Relaxed structures: P63/mmc MgMoN2(10-12) on P4mm BaTiO3(100)

2 cells of MgMoN2(10-12) on 4 of BaTiO3(100), with [1-210] along [011]; the film is strained by −1.8% and −3.4% in the plane and +1.5% along its normal. The learned potential PET-MAD placed the film on the substrate, for up to three pairs of terminations. DFT then relaxed up to 6 Å on each side of the interface, with the rest of the substrate held and the rest of the film rigid, and the same atoms of each slab alone.

The strained slab of P63/mmc MgMoN2(10-12) alone (40 Mg, 40 Mo and 80 N atoms), relaxed in r2SCAN+rVV10:
160
Lattice="3.9762 4.0379 0 -7.9523 8.0758 0 0 0 38.4" pbc="T T F"
N 0.637 1.245 7.538
N 2.625 3.264 7.538
Mg 0.789 3.095 8.606
Mg 2.778 5.114 8.606
N -4.255 8.225 8.563
Mo -6.32 8.291 8.561
N -2.267 10.244 8.563
Mo -4.332 10.31 8.561
Mg -4.162 6.112 8.699
Mg -2.174 8.131 8.699
N -2.074 6.005 8.915
N -0.086 8.024 8.915
Mo -2.08 3.995 9.321
Mo -0.092 6.014 9.321
N -5.82 9.802 9.871
N -3.832 11.821 9.871
N -0.713 2.628 10.143
N 1.275 4.647 10.143
Mo -4.483 8.451 10.795
Mo -2.495 10.47 10.795
N -4.427 6.387 10.963
N -2.439 8.406 10.963
Mg 0.571 1.302 11.136
Mg 2.559 3.321 11.136
Mg -2.399 6.344 11.11
Mg -0.411 8.363 11.11
N -2.326 4.242 11.302
N -0.338 6.261 11.302
Mo -0.257 4.172 11.508
Mo 1.731 6.191 11.508
N -6.045 8.009 12.101
N -4.057 10.028 12.101
N 1.043 2.859 12.507
N 3.031 4.878 12.507
Mo -4.741 6.695 13.06
Mo -2.752 8.714 13.06
N -2.688 6.641 13.27
N -0.7 8.66 13.27
Mg -2.63 4.555 13.437
Mg -0.641 6.574 13.437
Mg -5.61 9.603 13.437
Mg -3.622 11.622 13.437
N -0.576 4.481 13.619
N 1.412 6.5 13.619
Mo -0.513 2.41 13.823
Mo 1.475 4.429 13.823
N -4.311 8.268 14.379
N -2.323 10.287 14.379
N 0.793 1.097 14.8
N 2.781 3.116 14.8
Mo -3.007 6.953 15.357
Mo -1.019 8.972 15.357
N -2.945 4.88 15.561
N -0.957 6.899 15.561
Mg -0.893 4.81 15.741
Mg 1.095 6.829 15.741
Mg -5.861 7.84 15.742
Mg -3.873 9.859 15.742
N -0.827 2.718 15.924
N 1.161 4.737 15.924
Mo 1.223 2.666 16.128
Mo 3.212 4.684 16.128
N -4.563 6.504 16.683
N -2.575 8.523 16.683
N -5.423 9.428 17.104
N -3.434 11.447 17.104
Mo -3.258 5.189 17.662
Mo -1.27 7.208 17.662
N -1.208 5.136 17.865
N 0.78 7.155 17.865
Mg -1.144 3.047 18.046
Mg 0.844 5.066 18.046
Mg -4.125 8.095 18.046
Mg -2.136 10.114 18.046
N 0.909 2.973 18.228
N 2.897 4.992 18.228
Mo -6.98 8.978 18.432
Mo -4.992 10.997 18.432
N -2.826 6.759 18.988
N -0.838 8.778 18.988
N -5.674 7.664 19.409
N -3.686 9.683 19.409
Mo -1.522 5.445 19.966
Mo 0.466 7.464 19.966
N -1.46 3.372 20.17
N 0.528 5.391 20.17
Mg 0.592 3.302 20.351
Mg 2.58 5.321 20.351
Mg -4.376 6.332 20.351
Mg -2.388 8.351 20.351
N 0.658 1.209 20.533
N 2.646 3.228 20.533
Mo -5.244 9.233 20.737
Mo -3.256 11.252 20.737
N -3.078 4.996 21.292
N -1.089 7.015 21.292
N -3.937 7.92 21.713
N -1.949 9.939 21.713
Mo -1.773 3.681 22.271
Mo 0.215 5.7 22.271
N 0.277 3.627 22.475
N 2.265 5.646 22.475
Mg 0.341 1.538 22.655
Mg 2.329 3.557 22.655
Mg -2.639 6.587 22.655
Mg -0.651 8.606 22.655
N -5.558 9.541 22.837
N -3.57 11.56 22.837
Mo -5.495 7.47 23.042
Mo -3.507 9.488 23.042
N -1.341 5.251 23.597
N 0.647 7.27 23.597
N -4.189 6.156 24.018
N -2.201 8.175 24.018
Mo -0.037 3.937 24.575
Mo 1.952 5.955 24.575
N 0.025 1.864 24.779
N 2.013 3.883 24.779
Mg -2.891 4.823 24.96
Mg -0.903 6.842 24.96
Mg -5.875 9.87 24.96
Mg -3.887 11.889 24.96
N -5.809 7.777 25.142
N -3.821 9.796 25.142
Mo -3.758 7.726 25.34
Mo -1.77 9.745 25.34
N -1.592 3.49 25.886
N 0.396 5.509 25.886
N -2.454 6.413 26.284
N -0.466 8.432 26.284
Mo -0.296 2.183 26.883
Mo 1.692 4.202 26.883
N 1.771 2.11 27.078
N 3.759 4.129 27.078
Mg -1.122 5.05 27.25
Mg 0.866 7.069 27.25
Mg -6.102 8.074 27.257
Mg -4.114 10.093 27.257
N -4.072 8.033 27.436
N -2.084 10.052 27.436
Mo -4.018 5.972 27.578
Mo -2.03 7.991 27.578
N 0.174 3.713 28.263
N 2.162 5.732 28.263
N -2.691 4.635 28.505
N -0.703 6.654 28.505
Mo 1.542 2.341 29.032
Mo 3.53 4.36 29.032
N -6.432 8.425 29.486
N -4.444 10.444 29.486
Mg -4.341 8.308 29.678
Mg -2.353 10.326 29.678
Mg -1.372 3.295 29.758
Mg 0.616 5.314 29.758
Mo -2.191 6.138 29.841
N -4.26 6.205 29.848
N -2.272 8.224 29.848
Mo -0.202 8.157 29.841
N -1.183 5.117 30.852
N 0.805 7.136 30.852

The interface (20 Ba, 40 Mg, 40 Mo, 80 N, 60 O and 20 Ti atoms), relaxed in r2SCAN+rVV10:
260
Lattice="3.9762 4.0379 0 -7.9523 8.0758 0 0 0 57.6" pbc="T T F"
O 0.096 1.929 7.01
O -1.941 3.887 7.031
O 2.035 3.887 7.031
O -3.88 5.967 7.01
O 0.096 5.967 7.01
O -5.917 7.925 7.031
O -1.941 7.925 7.031
O -3.88 10.005 7.01
Ti -2.064 2.096 7.142
Ti 1.912 2.096 7.142
Ti -6.04 6.134 7.142
Ti -2.064 6.134 7.142
Ba -0.019 4.047 8.942
Ba 3.957 4.047 8.942
Ba -3.995 8.085 8.942
Ba -0.019 8.085 8.942
O -1.966 6.004 9.022
O 2.011 6.004 9.022
O -5.942 10.042 9.022
O -1.966 10.042 9.022
O 0.048 1.962 11.009
Ti -2.057 2.101 11.027
Ti 1.919 2.101 11.027
O -1.969 3.935 11.012
O 2.007 3.935 11.012
O -3.928 6 11.009
O 0.048 6 11.009
Ti -6.033 6.139 11.027
Ti -2.057 6.139 11.027
O -5.945 7.973 11.012
O -1.969 7.973 11.012
O -3.928 10.038 11.009
Ba 0 0.013 12.995
Ba -3.976 4.051 12.995
Ba 0 4.051 12.995
O -1.988 6.012 12.995
O 1.988 6.012 12.995
Ba -3.976 8.088 12.995
O -5.964 10.05 12.995
O -1.988 10.05 12.995
O 0 1.974 14.983
Ti -1.988 2.087 14.983
Ti 1.988 2.087 14.983
O -1.988 3.953 14.983
O 1.988 3.953 14.983
O -3.976 6.012 14.983
O 0 6.012 14.983
Ti -5.964 6.125 14.983
Ti -1.988 6.125 14.983
O -5.964 7.991 14.983
O -1.988 7.991 14.983
O -3.976 10.05 14.983
Ba 0 0.013 16.971
Ba -3.976 4.051 16.971
Ba 0 4.051 16.971
O -1.988 6.012 16.971
O 1.988 6.012 16.971
Ba -3.976 8.088 16.971
O -5.964 10.05 16.971
O -1.988 10.05 16.971
O 0 1.974 18.959
Ti -1.988 2.087 18.959
Ti 1.988 2.087 18.959
O -1.988 3.953 18.959
O 1.988 3.953 18.959
O -3.976 6.012 18.959
O 0 6.012 18.959
Ti -5.964 6.125 18.959
Ti -1.988 6.125 18.959
O -5.964 7.991 18.959
O -1.988 7.991 18.959
O -3.976 10.05 18.959
Ba -0.009 0.015 20.935
Ba -3.977 4.046 20.937
Ba 0.005 4.038 20.934
O -1.984 6.008 20.914
O 1.996 6.008 20.918
Ba -3.98 8.089 20.935
O -1.986 10.048 20.905
O -5.971 10.057 20.906
O -1.981 3.954 22.949
O 0.022 6.008 22.936
O -5.971 8.027 22.935
O -3.981 10.065 22.924
O 0.003 1.978 22.972
Ti -2.003 2.071 23.006
Ti 1.99 2.059 23.012
O 1.989 3.97 22.979
O -3.97 6.021 22.958
Ti -5.991 6.135 22.985
Ti -1.998 6.11 22.981
O -1.982 8.006 22.968
Ba -0.018 4.063 24.82
O -1.932 5.958 24.83
O -2.043 10.11 24.829
Ba -0.003 0.016 24.878
Ba -4.023 4.099 24.868
O 1.988 6.014 24.916
Ba -3.939 8.051 24.907
O -5.949 10.04 24.877
N -4.075 6.204 27.296
N -2.116 8.184 27.296
N -3.015 3.073 28.306
N -0.986 5.049 28.315
Mo -3.055 5.166 28.318
Mo -1.108 7.133 28.318
Mg -1.946 10.049 28.283
Mg -0.922 2.944 28.429
Mg 1.088 4.985 28.425
Mg -3.905 8.009 28.47
N -0.808 0.827 28.642
N 1.178 2.847 28.649
Mo -6.777 8.911 29.057
Mo -4.794 10.925 29.056
N -2.571 6.646 29.637
N -0.58 8.661 29.613
N -5.421 7.544 29.901
N -3.425 9.569 29.898
Mo -3.225 3.278 30.532
Mo -1.23 5.29 30.542
N -1.18 3.228 30.706
N 0.813 5.252 30.706
Mg -1.137 1.167 30.85
Mg 0.849 3.188 30.846
Mg -4.139 6.212 30.888
Mg -2.135 8.246 30.889
N 0.922 1.085 31.042
N 2.911 3.105 31.042
Mo -6.95 7.072 31.254
Mo -4.963 9.093 31.256
N -2.795 4.849 31.846
N -0.805 6.871 31.846
N -5.649 5.759 32.256
N -3.661 7.778 32.253
Mo -1.491 3.536 32.806
Mo 0.498 5.557 32.806
N -1.427 1.464 33.015
N 0.561 3.484 33.014
Mg 0.62 1.398 33.183
Mg 2.607 3.417 33.183
Mg -4.349 4.427 33.183
Mg -2.361 6.446 33.183
N -7.267 7.381 33.365
N -5.279 9.4 33.365
Mo -5.216 7.329 33.569
Mo -3.228 9.348 33.569
N -1.062 5.111 34.124
N 0.926 7.13 34.124
N -3.91 6.016 34.545
N -1.922 8.034 34.545
Mo -1.746 1.777 35.103
Mo 0.242 3.796 35.103
N 0.304 1.723 35.307
N 2.292 3.742 35.307
Mg -2.612 4.683 35.488
Mg -0.624 6.702 35.488
Mg -7.584 7.71 35.487
Mg -5.596 9.729 35.487
N -5.531 7.636 35.669
N -3.543 9.655 35.669
Mo -5.468 5.565 35.874
Mo -3.48 7.584 35.874
N -1.314 3.347 36.429
N 0.675 5.366 36.429
N -4.162 4.252 36.85
N -2.173 6.271 36.85
Mo -0.009 2.032 37.407
Mo 1.979 4.051 37.407
N -7.9 8.036 37.611
N -5.912 10.055 37.611
Mg -2.864 2.919 37.792
Mg -0.876 4.938 37.792
Mg -5.848 7.965 37.792
Mg -3.86 9.984 37.792
N -5.782 5.873 37.974
N -3.794 7.892 37.974
Mo -3.731 5.821 38.178
Mo -1.743 7.84 38.178
N 0.423 3.602 38.734
N 2.411 5.621 38.734
N -2.425 4.507 39.155
N -0.437 6.526 39.155
Mo -0.261 0.269 39.712
Mo 1.727 2.288 39.712
N -6.163 8.291 39.916
N -4.175 10.31 39.916
Mg -1.127 3.175 40.097
Mg 0.861 5.193 40.097
Mg -6.099 6.202 40.096
Mg -4.111 8.221 40.096
N -4.045 6.128 40.279
N -2.057 8.147 40.279
Mo -3.983 4.057 40.483
Mo -1.995 6.076 40.483
N 0.172 1.839 41.038
N 2.16 3.858 41.038
N -2.676 2.744 41.459
N -0.688 4.763 41.459
Mo -6.477 8.6 42.017
Mo -4.488 10.619 42.017
N -6.415 6.527 42.22
N -4.426 8.546 42.22
Mg -1.378 1.411 42.401
Mg 0.61 3.43 42.401
Mg -4.363 6.457 42.401
Mg -2.375 8.476 42.401
N -4.297 4.365 42.583
N -2.309 6.384 42.583
Mo -2.246 4.312 42.787
Mo -0.258 6.332 42.787
N 1.908 2.094 43.343
N 3.896 4.113 43.343
N -0.94 2.999 43.764
N 1.048 5.018 43.764
Mo -6.728 6.836 44.321
Mo -4.74 8.855 44.321
N -4.678 6.783 44.525
N -2.69 8.802 44.525
Mg 0.358 1.666 44.706
Mg 2.346 3.685 44.706
Mg -4.614 4.694 44.706
Mg -2.626 6.713 44.706
N -2.56 4.62 44.888
N -0.572 6.639 44.888
Mo -2.497 2.55 45.085
Mo -0.509 4.569 45.085
N -6.295 8.409 45.631
N -4.307 10.428 45.631
N -1.193 1.237 46.029
N 0.795 3.256 46.029
Mo -5 7.102 46.629
Mo -3.011 9.121 46.629
N -4.92 5.01 46.824
N -2.932 7.029 46.824
Mg -2.853 4.917 47.003
Mg -0.864 6.936 47.003
Mg -7.814 7.95 46.995
Mg -5.826 9.969 46.995
N -2.811 2.857 47.182
N -0.823 4.876 47.182
Mo -0.769 2.815 47.323
Mo 1.219 4.834 47.323
N -4.53 8.632 48.009
N -2.541 10.651 48.009
N 0.558 1.478 48.251
N 2.547 3.497 48.251
Mo -5.15 5.241 48.778
Mo -3.162 7.26 48.778
N -3.183 5.268 49.232
N -1.195 7.287 49.232
Mg -3.08 3.132 49.424
Mg -1.092 5.151 49.424
Mg -6.075 8.214 49.503
Mg -4.087 10.233 49.503
Mo -0.929 0.963 49.587
N -1.011 3.048 49.594
Mo 1.059 2.982 49.587
N 0.977 5.067 49.594
N -7.874 8.017 50.598
N -5.886 10.036 50.598
